Relaxed structures from a DFT study of S on As's site in GaAlAs2 (P-4m2)

They can include metastable forms and reference structures, such as a clean host or a free molecule. Learned potentials proposed many of the starting structures, and made any amorphous part.

A periodic cell (Al12As23Ga12S, charge +1), relaxed in r2SCAN:
48
Lattice="-4.0142 -8.0284 -5.6691 4.0142 -8.0284 5.6691 -8.0284 4.0142 5.6691" pbc="T T T"
Al -1.995 -10.059 -2.818
Al -5.98 -6.031 -2.835
Al -2.048 -6.041 -2.84
As -2.013 -12.074 -1.395
As -5.997 -8.033 -1.432
As -2.037 -8.042 -1.428
As -5.998 -4.032 -1.427
As -2.033 -4.035 -1.429
Ga -4.018 -8.043 0.028
Ga -0.009 -8.031 -0.01
Ga -8.01 -4.046 0.009
Ga -4.017 -4.031 0.029
Ga -0.006 -4.042 -0.008
S 0.004 -14.06 1.441
As -4.01 -10.05 1.441
As -8.028 -6.043 1.429
As -4.021 -6.041 1.445
As -0.005 -6.038 1.432
As -8.069 -2.03 1.417
As -4.041 -2.025 1.442
As 0.009 -10.034 1.46
As -0.012 -2.033 1.453
Al -6.028 -10.045 2.832
Al -2.01 -6.032 2.85
Al -6.058 -2.027 2.85
Al -2.011 -10.04 2.86
Al -6.033 -6.038 2.856
Al -2.033 -2.023 2.853
As -6.026 -0.014 4.245
As -6.008 -12.037 4.263
As -6.014 -8.06 4.269
As -2.005 -8.035 4.263
As 1.994 -8.016 4.27
As -6.027 -4.032 4.256
As -2.011 -4.028 4.256
Ga -8.025 3.931 5.642
Ga -8.022 -7.981 5.661
Ga -4.005 -8.034 5.691
Ga -0.014 -8.047 5.7
Ga -4.017 -4.027 5.677
Ga -0.016 -4.017 5.686
Ga -4.011 0.002 5.653
As -3.991 -6.027 7.105
As 0.038 -6.026 7.101
As -4.005 -2.008 7.076
Al -5.989 -6.025 8.526
Al -1.984 -6.031 8.523
Al -6.006 -2.013 8.492

A periodic cell (Al12As23Ga12S, charge -1), relaxed in r2SCAN:
48
Lattice="-4.0142 -8.0284 -5.6691 4.0142 -8.0284 5.6691 -8.0284 4.0142 5.6691" pbc="T T T"
S -4.211 -6.371 -4.126
Al -2.019 -10.064 -2.752
Al -6.088 -6.13 -2.811
As -2.049 -7.903 -1.531
As -6.012 -4.063 -1.468
As -6.07 -8.089 -1.375
As -2.065 -3.99 -1.424
As -1.847 -12.024 -1.307
Ga -3.937 -12.047 -0.068
Ga -0.068 -7.978 -0.059
Ga -3.998 -8.033 -0.016
Ga -8.031 -4.064 -0.03
Ga -4.032 -4.03 0.019
Ga -0.05 -4.036 0
Ga -0.062 -0.15 0.004
As -4.019 -10.055 1.402
As -0.02 -9.936 1.407
As -8.066 -6.038 1.421
As -4.031 -6.031 1.423
As -0.006 -6.019 1.413
As -8.045 -2.042 1.364
As -4.05 -2.015 1.424
As -0.02 -2.069 1.467
Al -10.173 -1.821 2.615
Al -2.002 -10.056 2.806
Al -6.028 -10.036 2.814
Al 1.954 -9.978 2.85
Al -6.044 -6.026 2.817
Al -2.012 -6.025 2.819
Al -6.065 -2.017 2.825
Al 1.982 -5.919 2.89
Al -2.05 -2.045 2.852
As -5.967 -8.03 4.181
As -1.959 -8.044 4.211
As -6.051 -4.019 4.228
As -6.062 -0.009 4.238
As -6.066 -12.038 4.259
As 1.991 -7.983 4.264
As -2.019 -4.045 4.26
Ga -3.954 -8.058 5.595
Ga -0.006 -8.032 5.687
Ga -4.043 -4.035 5.671
Ga -4.062 -0.039 5.702
Ga -6.991 -8.082 6.451
As -4.06 -6.05 7.075
As -0.034 -6.019 7.089
As -4.052 -2.043 7.11
Al -2.054 -6.023 8.502

A periodic cell (Al12As23Ga12S, atomic moments summing to 0.5 μB), relaxed in r2SCAN:
48
Lattice="-4.0142 -8.0284 -5.6691 4.0142 -8.0284 5.6691 -8.0284 4.0142 5.6691" pbc="T T T"
Al -5.966 -6.02 -2.833
Al -2.048 -6.033 -2.842
As -1.99 -12.069 -1.392
As -5.978 -8.034 -1.437
As -2.02 -8.043 -1.436
As -5.983 -4.026 -1.42
As -2.018 -4.032 -1.429
Ga -4.007 -12.05 0.025
Ga 0.007 -11.978 0.047
Ga -3.998 -8.047 0.032
Ga -8.007 -4.044 -0.003
Ga -4 -4.029 0.036
Ga 0.03 -0.087 0.05
As -4.006 -10.051 1.449
As -8.029 -6.046 1.411
As -4.021 -6.042 1.446
As -0.004 -6.041 1.43
As -0.001 -2.079 1.441
As -8.07 -2.025 1.408
As -4.025 -2.022 1.437
S 0 -14.042 1.451
As 0.022 -10.003 1.451
Al -6.032 -10.051 2.839
Al -10.023 -6.055 2.847
Al -6.051 -2.026 2.836
Al -2.011 -2.033 2.849
Al -1.991 -10.037 2.854
Al -6.041 -6.047 2.852
Al -2.007 -6.032 2.852
As -6.019 -4.032 4.244
As -6.024 -0.015 4.234
As -6.013 -12.047 4.259
As -6.028 -8.057 4.27
As -1.991 -8.037 4.266
As 2.038 -8.024 4.275
As -2 -4.029 4.267
Ga -4 -0.002 5.64
Ga -4.005 -8.035 5.678
Ga 0.021 -8.046 5.691
Ga -8.021 -4.006 5.668
Ga -4.012 -4.029 5.679
Ga -8.025 -0.047 5.67
As -3.994 -6.034 7.094
As 0.044 -6.031 7.104
As -4.01 -2.007 7.07
Al -5.985 -6.015 8.528
Al -1.986 -6.024 8.517
Al -6.008 -2.018 8.504

A periodic cell (Al12As23Ga12S, charge -1), relaxed in r2SCAN:
48
Lattice="-4.0142 -8.0284 -5.6691 4.0142 -8.0284 5.6691 -8.0284 4.0142 5.6691" pbc="T T T"
Al -5.96 -5.976 -2.862
Al -2.087 -5.99 -2.85
Al -2.017 -10.051 -2.842
As -5.999 -8.001 -1.457
As -2.011 -8.018 -1.461
As -2 -12.049 -1.411
As -5.989 -3.995 -1.421
As -2.011 -4.034 -1.411
Ga -0.012 -12.027 0.04
Ga -0.004 -8.08 0.008
Ga -3.999 -8.023 -0.019
Ga -0.007 -4.094 0.039
Ga -8.012 -3.982 -0.011
Ga -3.997 -4 0.017
As -3.976 -10.016 1.402
As -0.007 -6.097 1.433
As -8.036 -6.009 1.398
As -4.023 -6.026 1.43
As -8.075 -1.981 1.429
As -4.035 -1.989 1.432
S -0.005 -13.949 1.516
As 0.075 -10.063 1.472
As -0.011 -2.081 1.456
Al -5.991 -10.005 2.809
Al -1.969 -10.023 2.833
Al -6.047 -6.01 2.838
Al -2.011 -6.031 2.847
Al -6.051 -1.98 2.843
Al -2.003 -2.003 2.828
As -5.96 -11.922 4.25
As -6.046 -8.023 4.249
As -6.039 -3.999 4.232
As -2.006 -4.005 4.233
As -2.028 -8.031 4.258
As 1.946 -7.935 4.291
As -6.026 0.014 4.252
Ga -8.013 2.838 4.815
Ga -4.014 -4.01 5.637
Ga -4.008 0.003 5.646
Ga -4.03 -8.008 5.66
Ga -0.024 -7.994 5.688
Ga -0.003 -4.024 5.677
As -3.985 -5.99 7.048
As 0.002 -6.01 7.132
As -4 -2.003 7.077
Al -6.02 -2.011 8.502
Al -5.89 -5.961 8.611
Al -2.049 -5.945 8.578

A periodic cell (Al24As47Ga24S, atomic moments summing to 0.5 μB), relaxed in r2SCAN:
96
Lattice="8.0284 0 -11.3381 4.0142 12.0426 -5.6691 8.0284 4.0142 11.3381" pbc="T T T"
As 10.038 8.024 -12.76
As 14.031 12.049 -12.767
As 10.059 12.05 -12.769
Ga 12.044 8.038 -11.343
Ga 12.045 12.044 -11.325
S 8.031 1.99 -9.883
As 8.034 6.016 -9.89
As 12.059 6.033 -9.914
As 8.034 10.025 -9.914
As 12.043 10.04 -9.909
As 16.063 14.053 -9.911
Al 6.067 2.001 -8.506
Al 9.999 1.995 -8.509
Al 10.053 6.024 -8.501
Al 6.024 10.037 -8.508
Al 10.033 10.03 -8.5
Al 14.057 10.036 -8.504
Al 14.061 14.047 -8.498
As 6.052 4.012 -7.108
As 10.011 4.004 -7.11
As 6.028 8.037 -7.092
As 10.039 8.027 -7.088
As 14.056 8.031 -7.093
As 10.034 12.041 -7.089
As 14.052 12.043 -7.088
As 6.037 12.065 -7.086
Ga 8.034 4.02 -5.656
Ga 12.038 3.994 -5.686
Ga 8.034 8.032 -5.673
Ga 12.051 8.022 -5.672
Ga 8.042 12.038 -5.663
Ga 12.046 12.031 -5.669
Ga 16.054 12.041 -5.671
As 4.025 2.009 -4.258
As 12.035 6.013 -4.258
As 8.033 2.013 -4.237
As 4.021 6.016 -4.246
As 8.032 6.031 -4.24
As 4.012 10.03 -4.212
As 8.039 10.037 -4.24
As 12.054 10.029 -4.239
As 16.063 10.036 -4.244
As 12.028 14.044 -4.242
As 16.048 14.052 -4.244
Al 14.044 6.017 -2.858
Al 6.018 2.004 -2.832
Al 2.013 6.016 -2.838
Al 6.021 6.019 -2.833
Al 10.044 6.018 -2.831
Al 6.035 10.031 -2.829
Al 10.05 10.032 -2.83
Al 14.057 10.032 -2.831
Al 14.035 14.045 -2.834
Al 18.049 14.044 -2.827
As 2.029 4.001 -1.418
As 6.025 4.014 -1.421
As 10.036 4.014 -1.416
As 14.045 4.037 -1.406
As 6.019 8.03 -1.422
As 10.037 8.027 -1.419
As 14.035 8.009 -1.421
As 10.033 12.046 -1.423
As 14.043 12.039 -1.42
Ga 4.031 4.026 0.002
Ga 8.029 4.005 0.003
Ga 12.033 4.015 0.006
Ga 8.027 8.019 -0.002
Ga 12.034 8.042 0.001
Ga 16.059 8.067 -0.039
Ga 8.028 12.043 -0.007
Ga 16.052 12.026 -0.012
Ga 12.037 12.051 -0.003
Ga 16.059 16.047 -0.012
As 3.976 2.014 1.42
As 8.054 6.02 1.426
As 12.091 6.03 1.422
As 8.026 10.038 1.418
As 12.04 10.048 1.425
As 12.045 14.064 1.422
Al 6.004 2.005 2.835
Al 6.045 6.022 2.833
Al 10.062 6.022 2.838
Al 10.028 10.044 2.831
Al 14.046 10.044 2.835
Al 10.042 14.055 2.836
As 6.021 4.015 4.242
As 10.038 4.015 4.242
As 10.038 8.035 4.241
As 10.032 12.053 4.249
Ga 12.049 8.018 5.647
Ga 12.051 15.972 5.631
Ga 8.029 4.021 5.656
Ga 8.032 8.034 5.661
Ga 12.042 12.033 5.657
As 8.033 6.028 7.088
Al 10.047 6.025 8.481

A periodic cell (Al24As47Ga24S, charge +1), relaxed in r2SCAN:
96
Lattice="8.0284 0 -11.3381 4.0142 12.0426 -5.6691 8.0284 4.0142 11.3381" pbc="T T T"
As 10.037 8.027 -12.755
As 10.059 12.047 -12.771
As 14.033 12.053 -12.771
Ga 12.047 8.033 -11.336
Ga 12.047 12.042 -11.323
S 8.03 2.007 -9.901
As 8.033 6.021 -9.895
As 12.057 6.028 -9.912
As 8.034 10.044 -9.919
As 12.043 10.035 -9.912
As 16.055 14.054 -9.908
Al 6.058 2.008 -8.509
Al 10.002 2.009 -8.512
Al 10.055 6.026 -8.498
Al 10.038 10.036 -8.499
Al 14.051 10.037 -8.503
Al 14.052 14.05 -8.492
As 6.046 4.012 -7.102
As 10.018 4.009 -7.103
As 6.025 8.035 -7.085
As 10.041 8.029 -7.088
As 14.052 8.031 -7.091
As 10.044 12.041 -7.084
As 14.049 12.04 -7.088
As 6.037 12.058 -7.078
Ga 8.033 4.013 -5.652
Ga 12.043 3.999 -5.679
Ga 8.035 8.026 -5.668
Ga 12.049 8.024 -5.667
Ga 8.048 12.033 -5.656
Ga 12.051 12.04 -5.658
Ga 16.05 12.039 -5.667
As 4.021 6.015 -4.251
As 12.037 6.01 -4.256
As 4.022 2.009 -4.247
As 8.033 2.006 -4.238
As 8.031 6.022 -4.243
As 4.018 10.035 -4.223
As 8.035 10.029 -4.242
As 12.051 10.027 -4.24
As 16.061 10.031 -4.246
As 12.021 14.049 -4.244
As 16.047 14.045 -4.243
Al 14.052 6.018 -2.854
Al 6.025 2.007 -2.826
Al 2.007 6.023 -2.836
Al 6.025 6.022 -2.831
Al 10.039 6.022 -2.832
Al 6.038 10.032 -2.823
Al 10.044 10.031 -2.831
Al 14.06 10.038 -2.831
Al 14.034 14.045 -2.837
Al 18.049 14.046 -2.831
As 2.025 4 -1.413
As 6.027 4.015 -1.417
As 10.037 4.019 -1.418
As 14.038 4.03 -1.413
As 6.025 8.027 -1.417
As 10.036 8.027 -1.419
As 14.043 8.011 -1.415
As 10.031 12.042 -1.426
As 14.041 12.041 -1.418
Ga 4.034 4.022 0.013
Ga 8.033 4.014 0.007
Ga 12.029 4.009 0.012
Ga 8.032 8.025 0.006
Ga 12.032 8.037 0.006
Ga 16.061 8.098 -0.042
Ga 12.033 12.045 0.001
Ga 16.049 12.048 -0.006
Ga 8.029 12.057 -0.006
As 3.978 2.007 1.418
As 8.054 6.02 1.427
As 12.085 6.024 1.419
As 8.019 10.044 1.41
As 12.04 10.04 1.423
As 12.045 14.056 1.419
Al 5.999 2.007 2.84
Al 6.041 6.028 2.835
Al 10.064 6.025 2.84
Al 10.026 10.046 2.825
Al 14.039 10.043 2.839
Al 10.044 14.049 2.834
Al 14.046 14.052 2.832
As 6.019 4.018 4.239
As 10.036 4.012 4.239
As 10.035 8.039 4.238
As 10.028 12.046 4.249
Ga 12.042 15.981 5.626
Ga 8.027 4.015 5.658
Ga 12.042 4.025 5.654
Ga 8.028 8.031 5.664
Ga 12.043 8.022 5.652
Ga 12.035 12.04 5.662
As 8.029 6.02 7.081
Al 10.032 6.021 8.488

A periodic cell (Al24As47Ga24S, charge -1), relaxed in r2SCAN:
96
Lattice="8.0284 0 -11.3381 4.0142 12.0426 -5.6691 8.0284 4.0142 11.3381" pbc="T T T"
Al 10.026 10.023 -14.16
As 14.038 12.203 -12.889
As 10.033 8.023 -12.753
As 10.014 12.012 -12.724
Ga 12.088 12.061 -11.391
Ga 12.048 8.027 -11.334
Ga 9.07 3.971 -10.55
As 12.032 6.007 -9.927
As 8.034 6.116 -9.879
As 8.025 10.057 -9.893
As 12.06 10.059 -9.943
As 16.062 14.051 -9.928
S 7.835 1.665 -9.827
Al 9.922 2.262 -8.75
Al 6.029 6.02 -8.515
Al 10.03 6.086 -8.456
Al 14.057 10.045 -8.515
Al 6.014 10.052 -8.482
Al 10.059 10.074 -8.515
As 6.06 3.979 -7.128
As 10.044 4.057 -7.059
As 6.029 8.028 -7.093
As 14.069 8.041 -7.094
As 10.082 8.095 -7.069
As 10.052 12.071 -7.093
As 14.053 12.053 -7.096
As 6.006 12.066 -7.047
Ga 8.046 4.024 -5.658
Ga 4.028 7.996 -5.68
Ga 8.049 8.05 -5.682
Ga 8.053 12.046 -5.661
Ga 12.058 12.048 -5.654
Ga 16.057 12.037 -5.667
Ga 4 0.004 -5.643
Ga 12.046 4.039 -5.643
Ga 12.074 8.066 -5.645
As 8.041 2.003 -4.26
As 4.031 6.006 -4.263
As 8.043 6.046 -4.26
As 12.051 14.073 -4.253
As 4.016 2.014 -4.242
As 12.078 6.052 -4.232
As 4.015 9.968 -4.224
As 8.036 10.044 -4.242
As 16.047 10.042 -4.236
As 12.081 10.056 -4.212
As 16.06 14.052 -4.249
Al 6.042 6.064 -2.853
Al 2.002 2.022 -2.828
Al 6.04 2.027 -2.847
Al 10.046 2.017 -2.842
Al 10.056 6.048 -2.847
Al 14.06 6.155 -2.768
Al 10.052 10.045 -2.834
Al 6.033 10.097 -2.819
Al 14.051 14.054 -2.832
Al 14.067 9.938 -2.748
As 2.072 4.029 -1.461
As 6.113 4.05 -1.459
As 14.031 4.041 -1.461
As 10.068 4.03 -1.438
As 10.062 8.041 -1.42
As 6.027 8.066 -1.425
As 14.052 12.039 -1.439
As 10.046 12.055 -1.419
As 14.279 8.032 -1.254
Ga 4.107 4.008 -0.077
Ga 12.153 8.04 -0.089
Ga 7.983 12.081 -0.069
Ga 8.078 4.038 -0.006
Ga 12.058 4.02 0.002
Ga 8.047 8.048 -0.014
Ga 12.062 12.045 0.006
Ga 16.039 12.073 -0.001
As 4.042 2.02 1.389
As 8.029 6.043 1.42
As 12.04 6.042 1.395
As 12.052 10.024 1.406
As 8.019 10.073 1.386
As 12.049 14.062 1.422
Al 6.025 2.01 2.83
Al 14.006 5.935 2.835
Al 6.011 6.031 2.828
Al 10.044 6.035 2.824
Al 10.038 10.055 2.8
Al 10.036 14.052 2.825
As 6.014 4.023 4.245
As 10.036 4.028 4.245
As 10.042 8.049 4.229
As 10.04 12.046 4.244
Ga 12.061 8.015 5.64
Ga 11.973 15.912 5.644
Ga 8.022 4.033 5.668
Ga 8.049 8.038 5.678
As 8.02 6.031 7.101
Al 10.042 10.037 8.489

A periodic cell (Al12As23Ga12S, charge -1), relaxed in r2SCAN:
48
Lattice="-4.0142 -8.0284 -5.6691 4.0142 -8.0284 5.6691 -8.0284 4.0142 5.6691" pbc="T T T"
Al -6.089 -5.94 -2.831
As -1.993 -4.195 -1.596
As -2.035 -8.076 -1.509
As -5.986 -8.028 -1.52
As -1.997 -12.104 -1.449
As -6.007 -3.981 -1.403
Ga -8 -3.999 -0.063
Ga -3.927 -4.045 -0.083
Ga -3.994 -8.044 -0.05
Ga -11.394 -3.936 0.498
As -4.002 -2.032 1.346
As -3.995 -10.048 1.37
As 0.061 -9.928 1.416
As -8.042 -6.034 1.361
As -4.006 -6.044 1.377
As 0.043 -6.026 1.39
As 0.009 -2.171 1.37
As -8.08 -2.018 1.357
S -0.205 -13.333 1.724
Al -10.283 -2.294 2.435
Al -6.033 -2.031 2.745
Al -6.003 -10.086 2.781
Al -1.98 -10.047 2.789
Al -10.056 -6.116 2.796
Al -6.03 -6.046 2.776
Al -1.984 -6.045 2.778
Al -1.985 -2.042 2.761
As -5.935 -12.1 4.122
As -6.009 -8.066 4.204
As -1.963 -8.041 4.197
As -6.027 -4.028 4.174
As -2.006 -4.034 4.197
As -6.019 -0.037 4.167
As 2.274 -8.044 4.368
Ga 0.13 -8.064 5.556
Ga -3.978 -8.039 5.623
Ga -8.034 -7.82 5.587
Ga -8.043 -3.962 5.605
Ga -4.012 -4.024 5.617
Ga 0 -4.035 5.633
Ga -8.072 -0.078 5.559
Ga -4.008 -0.001 5.584
As 0.026 -6.069 7.009
As -4.003 -6.034 7.033
As -3.991 -2.009 7.026
Al -1.975 -6.066 8.417
Al -5.967 -2.118 8.511
Al -5.947 -6.024 8.564

A periodic cell (Al12As23Ga12S, charge -1), relaxed in r2SCAN:
48
Lattice="-4.0142 -8.0284 -5.6691 4.0142 -8.0284 5.6691 -8.0284 4.0142 5.6691" pbc="T T T"
S -4.019 -5.997 -3.727
Al -2.064 -9.996 -2.889
Al -6.011 -5.997 -2.665
Al -2.02 -5.996 -2.664
As -2.041 -12.059 -1.531
As -1.98 -8.058 -1.398
As -6.037 -8.048 -1.362
As -6.032 -3.953 -1.361
As -1.996 -3.942 -1.388
Ga -3.965 -12.056 -0.032
Ga -3.991 -8.032 0.006
Ga -8.045 -4 0.032
Ga -4.005 -3.993 0.026
Ga 0.001 -3.87 0.026
Ga 0.005 -8.131 0.058
As 0.007 -10.262 1.271
As -0.052 -5.994 1.33
As -0.003 -1.745 1.303
As -3.924 -10.052 1.377
As -8.038 -6.021 1.428
As -4.02 -6.02 1.433
As -8.107 -1.997 1.458
As -4.029 -1.995 1.455
Al -5.914 -10.053 2.764
Al -1.889 -10.037 2.786
Al -6.033 -6.029 2.848
Al -1.994 -6.007 2.831
Al 1.917 -6.041 2.754
Al -1.956 -1.959 2.798
Al -6.061 -2.013 2.858
As -5.923 -12.075 4.147
As 1.921 -8.085 4.106
As -5.98 -8.07 4.195
As -1.986 -8.033 4.229
As -1.972 -3.984 4.22
As -6.027 -4.025 4.253
As -6.023 0.003 4.252
Ga -8.039 -9.026 5.186
Ga -8.04 -11.598 5.289
Ga -4.002 -8.048 5.647
Ga -3.989 -4.021 5.646
Ga 0.023 -8.049 5.652
Ga -4.033 -0.025 5.705
As -3.976 -6.041 7.064
As 0.11 -6.038 7.076
As -4.002 -2.037 7.111
Al -6.085 -6.068 8.386
Al -1.937 -6.064 8.453

A periodic cell (Al12As23Ga12S, charge +1), relaxed in HSE06:
48
Lattice="-4.0142 -8.0284 -5.6691 4.0142 -8.0284 5.6691 -8.0284 4.0142 5.6691" pbc="T T T"
Al -1.995 -10.059 -2.818
Al -5.98 -6.031 -2.835
Al -2.048 -6.041 -2.84
As -2.013 -12.074 -1.395
As -5.997 -8.033 -1.432
As -2.037 -8.042 -1.428
As -5.998 -4.032 -1.427
As -2.033 -4.035 -1.429
Ga -4.018 -8.043 0.028
Ga -0.009 -8.031 -0.01
Ga -8.01 -4.046 0.009
Ga -4.017 -4.031 0.029
Ga -0.006 -4.042 -0.008
S 0.004 -14.06 1.441
As -4.01 -10.05 1.441
As -8.028 -6.043 1.429
As -4.021 -6.041 1.445
As -0.005 -6.038 1.432
As -8.069 -2.03 1.417
As -4.041 -2.025 1.442
As 0.009 -10.034 1.46
As -0.012 -2.033 1.453
Al -6.028 -10.045 2.832
Al -2.01 -6.032 2.85
Al -6.058 -2.027 2.85
Al -2.011 -10.04 2.86
Al -6.033 -6.038 2.856
Al -2.033 -2.023 2.853
As -6.026 -0.014 4.245
As -6.008 -12.037 4.263
As -6.014 -8.06 4.269
As -2.005 -8.035 4.263
As 1.994 -8.016 4.27
As -6.027 -4.032 4.256
As -2.011 -4.028 4.256
Ga -8.025 3.931 5.642
Ga -8.022 -7.981 5.661
Ga -4.005 -8.034 5.691
Ga -0.014 -8.047 5.7
Ga -4.017 -4.027 5.677
Ga -0.016 -4.017 5.686
Ga -4.011 0.002 5.653
As -3.991 -6.027 7.105
As 0.038 -6.026 7.101
As -4.005 -2.008 7.076
Al -5.989 -6.025 8.526
Al -1.984 -6.031 8.523
Al -6.006 -2.013 8.492

A periodic cell (Al12As23Ga12S, net moment 1 μB), relaxed in HSE06:
48
Lattice="-4.0142 -8.0284 -5.6691 4.0142 -8.0284 5.6691 -8.0284 4.0142 5.6691" pbc="T T T"
Al -5.966 -6.02 -2.833
Al -2.048 -6.033 -2.842
As -1.99 -12.069 -1.392
As -5.978 -8.034 -1.437
As -2.02 -8.043 -1.436
As -5.983 -4.026 -1.42
As -2.018 -4.032 -1.429
Ga -4.007 -12.05 0.025
Ga 0.007 -11.978 0.047
Ga -3.998 -8.047 0.032
Ga -8.007 -4.044 -0.003
Ga -4 -4.029 0.036
Ga 0.03 -0.087 0.05
As -4.006 -10.051 1.449
As -8.029 -6.046 1.411
As -4.021 -6.042 1.446
As -0.004 -6.041 1.43
As -0.001 -2.079 1.441
As -8.07 -2.025 1.408
As -4.025 -2.022 1.437
S 0 -14.042 1.451
As 0.022 -10.003 1.451
Al -6.032 -10.051 2.839
Al -10.023 -6.055 2.847
Al -6.051 -2.026 2.836
Al -2.011 -2.033 2.849
Al -1.991 -10.037 2.854
Al -6.041 -6.047 2.852
Al -2.007 -6.032 2.852
As -6.019 -4.032 4.244
As -6.024 -0.015 4.234
As -6.013 -12.047 4.259
As -6.028 -8.057 4.27
As -1.991 -8.037 4.266
As 2.038 -8.024 4.275
As -2 -4.029 4.267
Ga -4 -0.002 5.64
Ga -4.005 -8.035 5.678
Ga 0.021 -8.046 5.691
Ga -8.021 -4.006 5.668
Ga -4.012 -4.029 5.679
Ga -8.025 -0.047 5.67
As -3.994 -6.034 7.094
As 0.044 -6.031 7.104
As -4.01 -2.007 7.07
Al -5.985 -6.015 8.528
Al -1.986 -6.024 8.517
Al -6.008 -2.018 8.504

A periodic cell (Al12As23Ga12S, charge -1), relaxed in HSE06:
48
Lattice="-4.0142 -8.0284 -5.6691 4.0142 -8.0284 5.6691 -8.0284 4.0142 5.6691" pbc="T T T"
S -4.212 -6.382 -4.123
Al -6.09 -6.136 -2.815
Al -2.027 -10.088 -2.736
As -2.059 -7.912 -1.552
As -6.009 -4.07 -1.469
As -6.073 -8.092 -1.371
As -2.062 -3.988 -1.426
As -1.801 -12.024 -1.277
Ga -3.92 -12.045 -0.093
Ga -0.085 -7.978 -0.075
Ga -3.994 -8.041 -0.023
Ga -8.026 -4.066 -0.024
Ga -4.029 -4.027 0.019
Ga -0.051 -4.039 0.005
Ga -0.065 -0.148 0.003
As -4.02 -10.067 1.394
As -0.029 -9.934 1.396
As -8.078 -6.039 1.432
As -4.031 -6.035 1.417
As 0 -6.029 1.413
As -8.04 -2.038 1.363
As -4.051 -2.012 1.427
As -0.015 -2.069 1.468
Al -10.171 -1.811 2.607
Al -2.006 -10.061 2.805
Al -6.027 -10.038 2.813
Al -6.045 -6.021 2.813
Al -2.01 -6.024 2.816
Al -6.065 -2.019 2.83
Al 1.943 -9.973 2.853
Al 1.977 -5.892 2.903
Al -2.047 -2.046 2.851
As -5.974 -8.025 4.176
As -1.956 -8.045 4.209
As -6.051 -4.021 4.235
As -6.063 -0.007 4.242
As -6.061 -12.037 4.263
As 1.991 -7.968 4.256
As -2.021 -4.046 4.264
Ga -3.957 -8.055 5.591
Ga -0.001 -8.027 5.686
Ga -4.044 -4.037 5.679
Ga -4.066 -0.036 5.708
Ga -6.996 -8.076 6.446
As -4.065 -6.056 7.085
As -0.033 -6.004 7.079
As -4.061 -2.041 7.119
Al -2.05 -6.023 8.501

A periodic cell (Al12As23Ga12S, charge +1), relaxed in DD-RSH-CAM:
48
Lattice="-4.0142 -8.0284 -5.6691 4.0142 -8.0284 5.6691 -8.0284 4.0142 5.6691" pbc="T T T"
Al -5.978 -6.031 -2.835
Al -2.05 -6.041 -2.84
As -2.015 -12.075 -1.403
As -5.999 -8.033 -1.44
As -2.035 -8.043 -1.435
As -5.996 -4.033 -1.434
As -2.035 -4.035 -1.438
Ga -4.019 -8.04 0.026
Ga -0.008 -8.033 -0.007
Ga -8.011 -4.043 0.006
Ga -4.017 -4.034 0.033
Ga -0.006 -4.039 -0.01
S 0.004 -14.057 1.444
As -4.01 -10.047 1.445
As -8.028 -6.04 1.433
As -0.005 -6.035 1.436
As -8.069 -2.031 1.428
As -4.04 -2.022 1.446
As 0.009 -10.036 1.47
As -4.021 -6.043 1.455
As -0.012 -2.035 1.463
Al -6.026 -10.045 2.832
Al -2.008 -6.032 2.85
Al -6.056 -2.027 2.849
Al -2.012 -10.04 2.859
Al -10.021 -6.044 2.851
Al -6.035 -6.039 2.855
Al -2.035 -2.024 2.853
As -6.029 -4.032 4.247
As -2.009 -4.029 4.25
As -6.024 -0.015 4.238
As -6.011 -12.037 4.255
As -6.011 -8.06 4.263
As -2.008 -8.036 4.255
As 1.996 -8.016 4.263
Ga -8.024 3.928 5.646
Ga -8.023 -7.978 5.658
Ga -4.005 -8.036 5.695
Ga -0.015 -8.044 5.698
Ga -4.018 -4.023 5.675
Ga -0.015 -4.02 5.69
Ga -4.01 -0.001 5.657
As -3.991 -6.024 7.109
As 0.038 -6.028 7.111
As -4.005 -2.01 7.086
Al -5.988 -6.024 8.526
Al -1.986 -6.032 8.523
Al -6.008 -2.014 8.492

A periodic cell (Al12As23Ga12S, net moment 1 μB), relaxed in DD-RSH-CAM:
48
Lattice="-4.0142 -8.0284 -5.6691 4.0142 -8.0284 5.6691 -8.0284 4.0142 5.6691" pbc="T T T"
Al -5.964 -6.02 -2.833
Al -2.05 -6.034 -2.842
As -1.993 -12.07 -1.4
As -5.981 -8.035 -1.445
As -2.017 -8.043 -1.442
As -5.981 -4.027 -1.427
As -2.02 -4.033 -1.438
Ga -4.007 -12.052 0.029
Ga 0.006 -11.975 0.045
Ga -3.999 -8.044 0.03
Ga -8.008 -4.04 -0.006
Ga -3.999 -4.031 0.04
Ga 0.03 -0.089 0.054
As -8.029 -6.043 1.415
As -0.003 -6.038 1.434
As -8.07 -2.027 1.418
As -4.025 -2.019 1.441
S 0 -14.039 1.455
As -4.006 -10.048 1.453
As 0.022 -10.005 1.461
As -4.021 -6.044 1.456
As -0.001 -2.081 1.451
Al -6.03 -10.051 2.839
Al -10.021 -6.055 2.846
Al -6.049 -2.026 2.836
Al -2.013 -2.034 2.849
Al -1.993 -10.038 2.854
Al -6.042 -6.048 2.852
Al -2.005 -6.032 2.852
As -6.021 -4.032 4.235
As -6.021 -0.016 4.228
As -6.016 -12.048 4.251
As -6.026 -8.057 4.263
As -1.993 -8.037 4.258
As 2.041 -8.024 4.269
As -1.997 -4.029 4.26
Ga -4 -0.004 5.644
Ga -4.005 -8.037 5.681
Ga 0.02 -8.043 5.689
Ga -8.021 -4.009 5.671
Ga -4.012 -4.026 5.677
Ga -8.026 -0.044 5.668
As -3.994 -6.032 7.098
As 0.044 -6.033 7.114
As -4.01 -2.009 7.08
Al -5.983 -6.015 8.528
Al -1.988 -6.024 8.517
Al -6.01 -2.019 8.504
